Relaxed structures from a DFT study of IrB (Cmcm)

They can include metastable forms and reference structures, such as a clean host or a free molecule. Learned potentials proposed many of the starting structures, and made any amorphous part.

A crystal (IrB), relaxed in rev-vdW-DF2:
{"group": "Cmcm", "cell": {"a": 4.028, "b": 5.798, "c": 3.915}, "sites": [["B", "4c", 0, 0.3975, 0.75], ["Ir", "4c", 0, 0.2392, 0.25]]}

A crystal (IrB), relaxed in rev-vdW-DF2:
{"group": "P6_3/mmc", "cell": {"a": 3.498, "c": 3.965}, "sites": [["B", "2a", 0, 0, 0], ["Ir", "2c", "1/3", "2/3", 0.25]]}

A crystal (1 B and 1 Ir atoms), relaxed in rev-vdW-DF2:
2
Lattice="3.0385 0 0 -1.5192 2.6314 0 0 0 2.7116" pbc="T T T"
Ir 1.519 0.877 0
B 0 0 1.356
